Relaxed point defects in In6WO12 (R-3)

Each is one defect in a periodic cell, named by the atoms that it adds and removes. Nearby atoms may have rearranged, and its site needn't be the most stable one. Unless it was free, the lattice is the bulk crystal's, which may come from another functional.

W in place of one O atom (In24O47W5, charge +5, atomic moments summing to 0.9 μB), loosely relaxed in r2SCAN:
76
Lattice="-4.7584 -8.2418 0 4.7584 -8.2418 0 0 -5.4945 11.9342" pbc="T T T"
In 0.998 -12.862 0.117
In -2.193 -10.674 0.171
In 1.36 -9.271 0.253
O -1.103 -12.809 0.494
O -0.83 -9.181 0.552
O 2.15 -11.193 0.755
O 0.7 -15.096 1.067
O -4.167 -9.653 1.053
O 3.2 -7.991 1.245
W -1.083 -14.41 1.601
O -0.198 -4.24 1.693
O 1.799 -6.019 1.922
O -1.085 -6.809 1.981
O -2.07 -10.768 2.341
O 0.609 -12.965 2.405
O 1.097 -9.435 2.445
In -0.88 -8.917 2.775
In 2.04 -11.346 2.933
W 0.015 -5.478 2.984
In 1.635 -14.697 3.118
In -3.947 -10.222 3.164
In -1.509 -12.436 3.328
In 2.435 -8.14 3.383
O -2.784 -8.42 3.534
O 3.56 -10.018 3.579
O -1.582 -5.049 3.894
O 0.604 -7.034 4.001
O 1.068 -4.283 4.001
O -0.703 -9.723 4.822
O 1.556 -11.278 4.972
O 1.115 -14.746 5.24
O -1.105 -12.357 5.259
O -3.859 -10.099 5.381
O 2.904 -7.98 5.415
In -2.581 -8.509 5.738
In 3.466 -10.013 5.815
In -0.758 -14.359 6.021
In 2.495 -13.38 6.137
W 0.016 -10.869 6.122
In -3.346 -11.956 6.215
In 0.877 -7.414 6.169
O -1.173 -7.116 6.399
O 3.948 -11.949 6.491
O -2.763 -13.917 6.57
O 1.036 -9.535 6.94
O 0.631 -12.443 7.049
O -1.527 -10.656 7.149
O 1.54 -16.578 7.832
O -0.94 -17.756 7.901
O -0.57 -14.889 8.048
O 2.728 -13.617 8.372
O -3.592 -12.088 8.413
O 0.799 -7.231 8.417
In -1.383 -7.313 8.645
In -2.526 -14.003 8.75
In 3.896 -11.734 8.675
W 0.04 -16.52 8.993
In 0.812 -13.181 9.094
In 1.399 -9.125 9.067
In -2.173 -10.743 9.205
O 1.944 -11.141 9.286
O -0.847 -9.156 9.507
O -1.138 -12.636 9.569
O 0.661 -18.033 10.003
O -1.601 -16.301 10.005
O 0.994 -15.357 10.143
O 3.987 -12.41 10.835
O -3.134 -13.902 10.893
O -1.053 -6.846 10.91
O 0.917 -12.883 11.342
In 2.065 -11.205 11.346
O 1.211 -9.293 11.308
O -1.93 -10.836 11.427
In -1.215 -12.75 11.75
In -0.807 -8.973 11.686
W 0.032 -5.629 11.727

W in place of one O atom (In24O47W5, charge +7, atomic moments summing to 0.8 μB), loosely relaxed in r2SCAN:
76
Lattice="-4.7584 -8.2418 0 4.7584 -8.2418 0 0 -5.4945 11.9342" pbc="T T T"
W 4.62 -8.278 0.019
In -2.326 -10.692 0.201
In 1.296 -9.312 0.211
O 1.93 -11.377 0.636
O -0.867 -9.245 0.568
O -1.2 -12.599 0.691
O 3.009 -8.123 1.05
O 0.451 -1.613 1.026
In -2.245 -5.324 1.431
O -0.704 -6.747 1.741
O 0.488 -15.405 1.886
O -0.706 -4.069 2.079
O 1.9 -5.872 2.32
O -2.138 -10.779 2.437
O 1.122 -9.366 2.421
In -0.875 -9.025 2.718
O 0.9 -13.011 2.8
In -1.303 -12.627 2.828
In 2.114 -11.15 2.933
In -4.045 -10.458 3.126
In 2.563 -7.954 3.112
W 0.151 -5.685 3.184
W 1.309 -14.887 3.456
O 3.584 -9.803 3.552
O -2.612 -8.254 3.605
O -1.745 -5.66 3.995
O 0.446 -7.166 4.149
O 0.751 -4.295 4.159
O -0.677 -9.743 4.749
O -1.051 -12.43 4.877
O 1.63 -11.162 4.972
O 2.844 -7.822 5.223
O 0.965 -14.788 5.304
O -3.867 -10.063 5.284
In 3.497 -9.858 5.737
In -2.393 -8.779 5.905
In -0.913 -14.22 6.031
W 0.035 -10.956 5.958
In 2.59 -13.443 6.207
In -3.451 -11.948 6.23
In 0.914 -7.524 6.287
O 3.875 -11.822 6.51
O -1.169 -7.188 6.476
O -2.885 -13.906 6.602
O 0.565 -12.546 6.93
O -1.679 -10.75 6.96
O 0.803 -9.666 7.03
O -1.196 -17.51 7.763
O 1.46 -16.481 7.775
O -0.686 -14.778 8.056
O 2.743 -13.562 8.395
O -3.66 -12.167 8.428
O 0.797 -7.338 8.497
In 3.897 -11.591 8.701
In -1.427 -7.291 8.697
W -0.093 -16.364 8.848
In -2.69 -13.987 8.848
In 0.871 -12.944 9.077
In -2.215 -10.731 9.073
In 1.36 -9.229 9.209
O -1.153 -12.586 9.458
O 0.524 -18.158 9.55
O 2.06 -11.143 9.553
O -0.961 -9.147 9.609
O -1.61 -16.377 10.079
O 0.957 -15.521 10.157
O 3.741 -14.88 10.825
O -3.194 -13.84 11.128
O -0.504 -20.339 11.174
O 0.915 -12.895 11.29
O -2.288 -11.014 11.376
In 0.483 -18.276 11.539
In -1.22 -12.924 11.53
O 1.085 -9.459 11.475
In -0.823 -8.746 11.747
In 2.172 -11.325 11.827

W in place of one O atom (In24O47W5, charge -1, atomic moments summing to 0.8 μB), loosely relaxed in r2SCAN:
76
Lattice="-4.7584 -8.2418 0 4.7584 -8.2418 0 0 -5.4945 11.9342" pbc="T T T"
In 1.035 -12.836 0.074
In -2.336 -10.49 0.135
In 1.388 -9.131 0.202
O -0.998 -13.17 0.445
O 2.004 -11.053 0.608
O -0.787 -9.164 0.581
O -3.515 -6.846 0.674
O 2.964 -7.725 0.766
O 0.475 -1.494 1.042
O 1.195 -5.657 1.683
W -0.439 -14.71 1.771
O -0.819 -4.017 2.008
O -1.146 -6.885 2.073
O 0.764 -12.854 2.247
O -2.036 -10.85 2.29
O 1.245 -9.279 2.49
In 2.126 -11.337 2.818
In -0.795 -9.036 2.754
W -0.083 -5.538 2.937
In -1.705 -12.765 3.065
In -3.94 -10.248 3.158
In 2.699 -7.93 3.339
In 1.562 -14.857 3.403
O 3.57 -9.991 3.652
O -2.593 -8.614 3.733
O 0.988 -4.155 3.956
O 0.688 -6.857 4.083
O -1.681 -5.313 4.129
O 1.564 -11.335 4.922
O -0.428 -9.571 4.857
O -1.081 -12.297 5.087
O -3.937 -10.07 5.462
O 2.833 -8.023 5.521
O 1.097 -14.951 5.563
In 3.426 -10.026 5.805
In -2.493 -8.659 5.914
In -0.811 -14.341 5.988
W 0.061 -10.947 5.993
In -3.372 -11.96 6.108
In 2.515 -13.498 6.197
In 0.894 -7.506 6.171
O -2.787 -13.892 6.545
O 3.892 -11.967 6.495
O -1.113 -7.195 6.524
O 0.558 -12.541 7.041
O -1.592 -10.581 6.99
O 1.067 -9.75 7.053
O -0.919 -17.781 7.887
O 1.602 -16.553 7.944
O -0.746 -14.996 8.022
O -3.58 -12.016 8.309
O 2.706 -13.594 8.37
O 0.883 -7.299 8.391
In 3.892 -11.657 8.638
In -2.628 -13.936 8.787
In -1.317 -7.248 8.798
W 0.007 -16.471 8.999
In 0.801 -13.065 9.136
In -2.135 -10.66 9.127
In 1.384 -9.198 9.166
O 1.981 -11.172 9.446
O -1.193 -12.574 9.467
O -0.762 -9.152 9.458
O 0.781 -17.969 9.948
O -1.532 -16.539 10.108
O 0.844 -15.177 10.073
O 4.27 -12.453 10.53
O 3.592 -15.067 10.899
O -3.007 -14.171 10.893
O 0.711 -12.779 11.297
O -1.794 -10.695 11.363
O 1.176 -9.299 11.406
In 2.058 -11.258 11.611
W 4.725 -13.637 11.839
In -1.426 -12.727 11.767
In -0.8 -8.788 11.812

W in place of one In atom (In23O48W5, charge +3), loosely relaxed in r2SCAN:
76
Lattice="-4.7584 -8.2418 0 4.7584 -8.2418 0 0 -5.4945 11.9342" pbc="T T T"
In 0.865 -13.056 0.222
In -2.237 -10.685 0.181
In 1.346 -9.209 0.176
O -1.139 -12.61 0.538
O 1.995 -11.151 0.543
O -0.861 -9.19 0.537
O 0.917 -15.159 1.062
O -4.151 -9.708 1.074
O 3.146 -8.053 1.064
O -0.916 -6.803 1.943
O 1.637 -5.695 2.013
O -0.669 -4.039 1.988
O -2.05 -10.843 2.443
O 1.122 -9.348 2.421
O 0.844 -12.787 2.47
In -0.885 -8.947 2.74
In -1.347 -12.767 2.773
In 2.175 -11.21 2.782
W -0.019 -5.482 3.012
In 1.397 -14.713 3.106
In 2.501 -7.891 3.114
In -3.935 -10.277 3.185
O 3.566 -9.81 3.605
O -2.752 -8.38 3.597
O -0.825 -14.692 3.698
O 0.699 -7.053 4.09
O -1.616 -5.481 4.104
O 0.875 -4.243 4.136
O -0.741 -9.854 4.776
O -0.888 -12.612 4.986
O 1.627 -11.258 4.952
O -3.895 -10.051 5.41
O 0.987 -14.859 5.518
O 2.989 -7.825 5.516
W -0.792 -14.377 5.808
In 3.453 -9.966 5.782
In -2.494 -8.599 5.77
W 0.051 -10.976 5.994
In 2.572 -13.433 6.163
In -3.434 -11.93 6.219
In 0.89 -7.423 6.156
O -2.591 -13.829 6.515
O 3.913 -11.896 6.543
O -1.166 -7.169 6.469
O 0.542 -12.654 6.95
O 0.961 -9.647 6.922
O -1.554 -10.859 7.021
O -0.617 -14.996 7.617
O 1.58 -16.638 7.847
O -0.989 -17.752 7.874
O 0.853 -7.27 8.31
O 2.764 -13.578 8.361
O -3.601 -12.105 8.419
In -1.348 -7.27 8.73
In 3.896 -11.698 8.763
In -2.517 -14.068 8.852
W 0.042 -16.527 8.95
In 1.376 -9.175 9.139
In 0.887 -13.014 9.152
In -2.147 -10.764 9.162
O -1.122 -12.669 9.505
O 1.979 -11.132 9.455
O -0.84 -9.177 9.459
O -1.652 -16.151 9.867
O 0.853 -15.132 9.928
O 0.632 -17.902 10.004
O -3.168 -13.889 10.916
O 4.087 -12.248 10.874
O -0.971 -6.78 10.853
O 0.867 -12.787 11.383
O -1.995 -10.814 11.37
O 1.143 -9.332 11.371
In 2.213 -11.261 11.745
In -0.862 -8.916 11.727
In -1.336 -12.756 11.752
W 4.731 -13.734 11.925

W in place of one In atom (In23O48W5, charge +2, atomic moments summing to 1 μB), loosely relaxed in r2SCAN:
76
Lattice="-4.7584 -8.2418 0 4.7584 -8.2418 0 0 -5.4945 11.9342" pbc="T T T"
W 4.735 -8.232 0.002
In 0.871 -13.048 0.226
In -2.224 -10.69 0.181
In 1.365 -9.203 0.188
O -1.134 -12.613 0.533
O 1.995 -11.149 0.548
O -0.843 -9.19 0.533
O 0.89 -15.159 1.083
O -4.132 -9.719 1.056
O 3.157 -8.067 1.091
O -0.917 -6.795 1.907
O 1.634 -5.688 1.976
O -0.661 -4.029 1.969
O -2.024 -10.834 2.431
O 1.139 -9.346 2.439
O 0.852 -12.786 2.461
In -0.866 -8.925 2.737
In -1.355 -12.767 2.777
In 2.192 -11.223 2.793
W -0.009 -5.492 2.995
In 1.365 -14.711 3.151
In -3.916 -10.29 3.178
In 2.528 -7.901 3.172
O 3.591 -9.832 3.594
O -2.745 -8.393 3.555
O -0.852 -14.648 3.718
O 0.664 -7.05 4.054
O -1.603 -5.449 4.071
O 0.904 -4.236 4.101
O -0.739 -9.8 4.797
O -0.902 -12.542 4.958
O 1.621 -11.233 4.962
O -3.88 -10.058 5.409
O 1.078 -14.86 5.458
O 2.947 -7.869 5.528
W -0.752 -14.308 5.846
In 3.463 -9.944 5.789
In -2.533 -8.544 5.751
W 0.018 -10.974 5.98
In 2.569 -13.443 6.151
In -3.428 -11.95 6.206
In 0.917 -7.437 6.157
O -2.664 -13.863 6.527
O 3.907 -11.895 6.526
O -1.134 -7.179 6.472
O 0.505 -12.71 6.925
O -1.564 -10.881 7.034
O 0.932 -9.697 6.977
O -0.633 -15.022 7.659
O -0.994 -17.775 7.904
O 1.587 -16.644 7.855
O 0.847 -7.287 8.349
O 2.767 -13.579 8.36
O -3.618 -12.099 8.423
In -1.344 -7.274 8.73
In -2.533 -14.053 8.822
In 3.885 -11.693 8.755
W 0.031 -16.51 8.946
In 0.875 -13.028 9.127
In 1.373 -9.185 9.146
In -2.174 -10.749 9.159
O -1.128 -12.662 9.498
O 1.964 -11.147 9.455
O -0.849 -9.18 9.477
O -1.646 -16.172 9.902
O 0.863 -15.136 9.942
O 0.64 -17.896 10.006
O -3.168 -13.867 10.913
O 4.074 -12.258 10.873
O -0.98 -6.778 10.864
O 0.874 -12.795 11.371
O -1.999 -10.819 11.373
O 1.145 -9.339 11.373
In -1.325 -12.761 11.732
In 2.213 -11.262 11.739
In -0.86 -8.912 11.732

In in place of one O atom (In25O47W4, charge +1), loosely relaxed in r2SCAN:
76
Lattice="-4.7584 -8.2418 0 4.7584 -8.2418 0 0 -5.4945 11.9342" pbc="T T T"
In 0.834 -13.043 0.194
In -2.204 -10.693 0.166
In 1.323 -9.241 0.23
O -1.162 -12.585 0.471
O -0.834 -9.164 0.527
O 2.053 -11.163 0.557
O 3.091 -8.092 0.79
O -4.128 -9.687 1.021
O 0.697 -15.16 1.175
O 1.428 -5.914 1.78
O -0.529 -4.019 1.919
O -1.138 -6.794 2
In -1.151 -14.972 2.359
O 0.936 -12.816 2.428
O -2.034 -10.711 2.379
O 1.028 -9.592 2.465
In -0.908 -8.884 2.75
In 2.341 -11.412 2.821
In -1.195 -12.448 2.979
W 0.14 -5.462 2.997
In 1.764 -14.645 3.086
In -3.916 -10.255 3.147
O -2.809 -8.41 3.549
In 2.216 -8.379 3.648
O 3.638 -10.051 3.669
O -1.571 -5.109 4.045
O 1.137 -4.273 4.01
O 0.496 -7.001 4.127
O -0.717 -9.599 4.87
O 1.6 -11.018 4.978
O -0.971 -12.321 5.079
O 1.089 -14.789 5.243
O -3.858 -10.093 5.401
In -2.578 -8.508 5.726
O 2.802 -8.081 5.681
In 3.516 -10.053 5.887
In -0.78 -14.338 5.975
W 0.019 -10.899 6.026
In 2.529 -13.429 6.135
In -3.307 -11.942 6.204
In 0.853 -7.436 6.295
O 3.978 -11.981 6.533
O -1.19 -7.136 6.488
O -2.749 -13.891 6.568
O 0.687 -12.477 6.998
O -1.599 -10.778 7.09
O 0.856 -9.608 7.106
O 1.516 -16.582 7.804
O -0.919 -17.811 7.959
O -0.608 -14.898 8.002
O 2.754 -13.597 8.382
O -3.6 -12.101 8.429
O 0.81 -7.245 8.456
In 3.897 -11.737 8.726
In -1.424 -7.315 8.694
In -2.514 -14.013 8.807
W 0.031 -16.496 9.002
In 0.847 -13.088 9.114
In -2.197 -10.744 9.182
In 1.338 -9.18 9.168
O 1.984 -11.15 9.436
O -1.12 -12.595 9.522
O -0.895 -9.175 9.512
O 0.722 -17.892 10.031
O -1.624 -16.262 9.977
O 1.017 -15.219 10.041
O -0.563 -20.452 10.822
O -0.847 -6.826 10.754
O -3.079 -13.823 10.918
O 0.866 -12.802 11.332
O -2.022 -10.845 11.424
O 1.13 -9.332 11.355
In 2.226 -11.243 11.592
In -0.868 -8.992 11.731
In -1.254 -12.727 11.754
W 0.004 -5.579 11.768

In in place of one O atom (In25O47W4, charge +3), loosely relaxed in r2SCAN:
76
Lattice="-4.7584 -8.2418 0 4.7584 -8.2418 0 0 -5.4945 11.9342" pbc="T T T"
In 0.861 -13.043 0.202
In -2.215 -10.711 0.186
In 1.32 -9.197 0.215
O -1.147 -12.679 0.575
O 2.03 -11.127 0.625
O -0.889 -9.16 0.588
O 3.131 -8.036 0.843
O 0.953 -15.149 1.031
O -4.181 -9.567 1.121
O -0.469 -3.985 1.938
O -1.012 -6.724 2.04
O 1.699 -5.77 2.1
O -2.009 -10.876 2.394
O 0.88 -12.785 2.457
O 1.095 -9.254 2.463
In -0.213 -16.232 2.566
In -1.265 -12.788 2.787
In 2.165 -11.145 2.825
In -0.954 -8.976 2.77
In 1.839 -14.498 3.135
W 0.033 -5.381 3.061
In -3.846 -10.569 3.243
O -2.905 -8.382 3.44
In 2.121 -7.688 3.367
O 3.713 -9.887 3.492
O -1.539 -4.984 4.106
O 0.364 -6.944 4.21
O 1.077 -4.296 4.169
O -0.837 -12.445 4.826
O -0.868 -9.649 4.841
O 1.579 -10.95 4.894
O 1.146 -14.788 5.246
O -3.915 -10.074 5.392
O 2.772 -7.952 5.44
In -2.614 -8.5 5.737
In 3.404 -9.943 5.762
In -0.77 -14.319 5.956
W -0.034 -10.951 5.956
In 2.523 -13.433 6.218
In -3.45 -11.931 6.289
In 0.863 -7.466 6.298
O 3.87 -11.876 6.526
O -1.194 -7.135 6.501
O -2.752 -13.862 6.572
O 0.642 -12.48 6.96
O -1.601 -10.917 7.024
O 0.826 -9.655 7.009
O 1.541 -16.659 7.84
O -1 -17.716 7.883
O -0.595 -14.912 7.984
O 2.735 -13.579 8.413
O 0.839 -7.295 8.442
O -3.659 -12.08 8.456
In 3.835 -11.64 8.695
In -1.428 -7.322 8.677
In -2.514 -14.013 8.751
W 0.004 -16.499 9.001
In 0.824 -13.069 9.148
In -2.211 -10.731 9.167
In 1.331 -9.215 9.173
O -1.155 -12.603 9.54
O 1.972 -11.156 9.526
O -0.879 -9.191 9.494
O 0.673 -17.931 10.029
O -1.602 -16.323 10.024
O 0.984 -15.208 10.05
O 4.178 -12.248 10.79
O -0.864 -6.857 10.757
O -3.087 -13.963 10.858
O 0.808 -12.775 11.416
O -1.989 -10.804 11.426
O 1.131 -9.344 11.43
W 0.004 -5.533 11.643
In -0.881 -8.965 11.721
In -1.345 -12.734 11.774
In 2.212 -11.308 11.762

In in place of one O atom (In25O47W4, charge +5), loosely relaxed in r2SCAN:
76
Lattice="-4.7584 -8.2418 0 4.7584 -8.2418 0 0 -5.4945 11.9342" pbc="T T T"
In 0.898 -12.716 0.05
In -2.202 -10.636 0.092
In 1.377 -9.229 0.3
O -1.229 -12.676 0.391
O -0.825 -9.168 0.528
O 2.195 -11.194 0.783
O 0.427 -1.677 1.026
O -3.801 -7.102 1.13
O 3.153 -8.233 1.239
O 0.578 -4.98 1.349
In -0.899 -14.505 1.411
O -1.057 -6.852 2.019
O -2.131 -10.712 2.277
O 0.564 -12.933 2.431
O 1.038 -9.482 2.487
In -0.929 -8.924 2.746
O 2.504 -6.03 2.941
In 1.783 -14.655 3.028
In 2.017 -11.347 2.984
W 0.208 -5.536 3.014
In -1.428 -12.318 3.21
In -3.971 -10.162 3.2
In 2.435 -8.18 3.336
O 3.544 -10.01 3.615
O -2.814 -8.405 3.568
O -1.477 -4.878 3.57
O 0.97 -4.124 3.949
O 0.499 -7.085 4.011
O -0.745 -9.804 4.761
O -0.997 -12.412 5.138
O 1.611 -11.324 5.058
O 1.141 -14.649 5.154
O -3.898 -10.059 5.436
O 2.89 -7.948 5.387
In -2.634 -8.434 5.716
In 3.417 -10.004 5.839
In -0.766 -14.354 5.98
W -0.059 -10.891 6.096
In 2.434 -13.3 6.185
In 0.88 -7.374 6.174
In -3.429 -11.926 6.273
O -1.193 -7.062 6.367
O -2.757 -13.859 6.554
O 3.926 -11.929 6.579
O 0.938 -9.51 6.875
O 0.575 -12.411 7.09
O -1.608 -10.742 7.115
O 1.497 -16.551 7.799
O -1.078 -17.678 7.91
O -0.505 -14.818 8.023
O 2.689 -13.6 8.417
O 0.788 -7.227 8.359
O -3.628 -12.156 8.484
In -1.389 -7.303 8.602
In -2.509 -14.045 8.788
In 3.893 -11.709 8.816
W 0.019 -16.469 8.971
In 1.431 -9.123 8.963
In 0.791 -13.094 9.131
In -2.221 -10.765 9.208
O 1.938 -11.128 9.348
O -0.916 -9.174 9.433
O -1.174 -12.635 9.632
O 0.533 -18.112 9.908
O -1.637 -16.135 9.907
O 0.969 -15.486 10.231
O -1.062 -6.826 10.789
O -3.167 -14.02 10.926
O 3.969 -12.383 11.07
O 1.14 -9.118 11.124
O 0.891 -12.837 11.384
In 1.885 -11.054 11.439
O -2.004 -10.782 11.453
In -0.834 -8.951 11.626
In -1.299 -12.718 11.809
W -0.003 -5.747 11.789

In in place of one O atom (In25O47W4, charge +2, atomic moments summing to 0.9 μB), loosely relaxed in r2SCAN:
76
Lattice="-4.7584 -8.2418 0 4.7584 -8.2418 0 0 -5.4945 11.9342" pbc="T T T"
In 0.85 -13.035 0.222
In -2.22 -10.702 0.183
In 1.317 -9.193 0.231
O -1.158 -12.664 0.549
O 2.027 -11.126 0.635
O -0.877 -9.163 0.57
O 3.125 -8.032 0.805
O 0.916 -15.16 1.002
O -4.196 -9.582 1.105
O -1.105 -6.76 2.042
O -0.473 -3.967 1.957
O 1.729 -5.801 2.053
O -1.988 -10.836 2.375
O 0.824 -12.793 2.457
O 1.103 -9.252 2.476
In -0.21 -16.274 2.56
In -1.332 -12.774 2.817
In 2.166 -11.187 2.845
In -0.956 -8.943 2.766
W 0.047 -5.391 3.04
In 1.823 -14.507 3.142
In -3.841 -10.592 3.244
In 2.137 -7.666 3.352
O 3.715 -9.915 3.503
O -2.936 -8.408 3.455
O -1.601 -4.96 4.106
O 1.262 -4.29 4.117
O 0.372 -6.926 4.209
O -0.772 -12.429 4.862
O 1.581 -10.925 4.911
O -0.857 -9.624 4.853
O 1.124 -14.807 5.272
O -3.92 -10.074 5.407
O 2.78 -7.949 5.437
In -2.619 -8.503 5.734
In 3.41 -9.938 5.756
In -0.768 -14.327 5.976
W -0.034 -10.949 5.958
In 2.523 -13.432 6.193
In -3.45 -11.95 6.248
In 0.864 -7.483 6.287
O 3.872 -11.876 6.52
O -1.191 -7.14 6.499
O -2.744 -13.87 6.575
O 0.659 -12.468 6.992
O -1.609 -10.899 7.024
O 0.848 -9.653 7.034
O 1.544 -16.648 7.846
O -0.977 -17.724 7.883
O -0.61 -14.917 8.005
O 2.738 -13.578 8.405
O -3.655 -12.077 8.438
O 0.84 -7.291 8.441
In 3.834 -11.641 8.679
In -1.426 -7.318 8.676
In -2.52 -14.001 8.754
W 0.007 -16.502 9.012
In 0.828 -13.057 9.155
In -2.216 -10.73 9.168
In 1.32 -9.217 9.179
O -1.158 -12.594 9.547
O 1.982 -11.153 9.539
O -0.885 -9.19 9.497
O 0.69 -17.926 10.037
O -1.6 -16.354 10.027
O 0.98 -15.197 10.053
O 4.208 -12.252 10.75
O -0.872 -6.857 10.747
O -3.076 -13.997 10.858
O 0.803 -12.771 11.41
O -1.998 -10.797 11.437
O 1.119 -9.338 11.428
W 0.002 -5.523 11.638
In -0.885 -8.951 11.734
In -1.351 -12.728 11.793
In 2.208 -11.307 11.775

In in place of one O atom (In25O47W4, charge +4, atomic moments summing to 0.7 μB), loosely relaxed in r2SCAN:
76
Lattice="-4.7584 -8.2418 0 4.7584 -8.2418 0 0 -5.4945 11.9342" pbc="T T T"
In 0.855 -13.042 0.198
In -2.222 -10.702 0.168
In 1.325 -9.222 0.205
O -1.147 -12.654 0.578
O 2.056 -11.144 0.646
O -0.901 -9.15 0.569
O 3.125 -8.03 0.977
O 0.917 -15.156 1.073
O -4.181 -9.609 1.08
O -0.358 -4.034 1.926
O -0.997 -6.728 2.04
O 1.811 -5.834 2.21
O -2.03 -10.859 2.384
O 1.053 -9.311 2.441
In -0.134 -16.368 2.542
O 0.875 -12.802 2.46
In -1.253 -12.741 2.775
In 2.14 -11.159 2.835
In -0.98 -8.975 2.752
In 1.85 -14.501 3.128
W 0.042 -5.403 3.103
In -3.846 -10.638 3.278
In 2.093 -7.755 3.281
O -2.919 -8.383 3.445
O 3.713 -9.889 3.471
O -1.524 -4.974 4.103
O 0.351 -6.995 4.194
O 1.081 -4.329 4.217
O -0.832 -12.431 4.808
O -0.889 -9.66 4.825
O 1.593 -10.933 4.891
O 1.141 -14.776 5.217
O 2.809 -7.898 5.307
O -3.924 -10.075 5.391
In -2.625 -8.493 5.744
In 3.389 -9.919 5.769
W -0.043 -10.932 5.946
In -0.753 -14.276 5.967
In 2.519 -13.425 6.226
In -3.465 -11.922 6.326
In 0.875 -7.446 6.276
O 3.862 -11.863 6.531
O -1.196 -7.126 6.487
O -2.744 -13.856 6.577
O 0.632 -12.476 6.943
O -1.592 -10.903 7.031
O 0.842 -9.621 6.97
O 1.537 -16.658 7.841
O -1.026 -17.692 7.869
O -0.587 -14.904 7.975
O 2.734 -13.574 8.413
O 0.835 -7.285 8.432
O -3.663 -12.075 8.479
In -2.502 -14.017 8.749
In 3.828 -11.628 8.703
In -1.424 -7.315 8.667
W 0 -16.491 8.999
In 0.829 -13.058 9.147
In -2.208 -10.723 9.18
In 1.335 -9.212 9.154
O 1.965 -11.151 9.521
O -0.878 -9.174 9.504
O -1.151 -12.605 9.552
O 0.653 -17.932 10.026
O -1.617 -16.297 10.009
O 0.964 -15.205 10.053
O 4.132 -12.24 10.836
O -0.948 -6.811 10.784
O -3.125 -13.931 10.854
O 0.843 -12.78 11.436
O -1.998 -10.809 11.436
O 1.137 -9.351 11.42
W -0.004 -5.527 11.638
In -0.867 -8.966 11.727
In -1.305 -12.719 11.77
In 2.208 -11.285 11.777

In in place of one W atom (In25O48W3, charge -3), loosely relaxed in r2SCAN:
76
Lattice="-4.7584 -8.2418 0 4.7584 -8.2418 0 0 -5.4945 11.9342" pbc="T T T"
In 0 -0.001 -0.001
In 0.847 -13.146 0.16
In -2.291 -10.646 0.158
In 1.444 -9.178 0.159
O -1.134 -12.539 0.572
O 1.911 -11.195 0.574
O -0.777 -9.232 0.575
O 2.93 -7.804 1.071
O -3.463 -6.879 1.073
O 0.534 -1.804 1.069
O -0.755 -6.883 1.951
O 1.584 -5.459 1.954
O -0.823 -4.142 1.957
O 0.818 -12.785 2.497
O -1.961 -10.8 2.495
O 1.144 -9.385 2.496
In -1.327 -12.74 2.759
In 2.179 -11.263 2.759
In -0.852 -8.963 2.76
W 0.001 -5.494 2.979
In 1.354 -14.708 3.156
In -3.896 -10.303 3.154
In 2.543 -7.958 3.155
O 3.611 -9.891 3.549
O -0.857 -14.664 3.553
O -2.754 -8.411 3.552
O 0.742 -6.926 4.08
O -1.607 -5.428 4.082
O 0.867 -4.139 4.082
O -0.952 -12.288 4.913
O 1.606 -11.166 4.916
O -0.647 -9.512 4.916
O 1.121 -14.846 5.421
O -3.898 -10.033 5.419
O 2.779 -8.092 5.42
In -0.879 -14.43 5.766
In 3.417 -10.033 5.764
In -2.538 -8.507 5.765
W 0 -10.99 5.965
In 2.539 -13.472 6.167
In -3.418 -11.946 6.168
In 0.88 -7.55 6.165
O -2.778 -13.887 6.511
O 3.898 -11.946 6.513
O -1.12 -7.132 6.51
O 0.647 -12.467 7.015
O -1.604 -10.813 7.016
O 0.953 -9.691 7.018
O -0.867 -17.84 7.85
O 1.608 -16.551 7.849
O -0.741 -15.052 7.852
O 2.755 -13.568 8.38
O -3.611 -12.088 8.383
O 0.857 -7.314 8.378
In -2.542 -14.021 8.777
In 3.897 -11.675 8.777
In -1.353 -7.27 8.775
W 0 -16.485 8.953
In 0.853 -13.016 9.172
In -2.18 -10.717 9.172
In 1.328 -9.239 9.172
O -1.144 -12.593 9.435
O 1.962 -11.179 9.436
O -0.818 -9.194 9.435
O 0.822 -17.837 9.975
O -1.584 -16.52 9.977
O 0.756 -15.096 9.981
O -0.534 -20.175 10.862
O 3.464 -15.099 10.858
O -2.93 -14.174 10.861
O 0.777 -12.748 11.357
O -1.911 -10.784 11.358
O 1.134 -9.441 11.359
In -1.443 -12.801 11.773
In 2.29 -11.334 11.774
In -0.847 -8.833 11.772
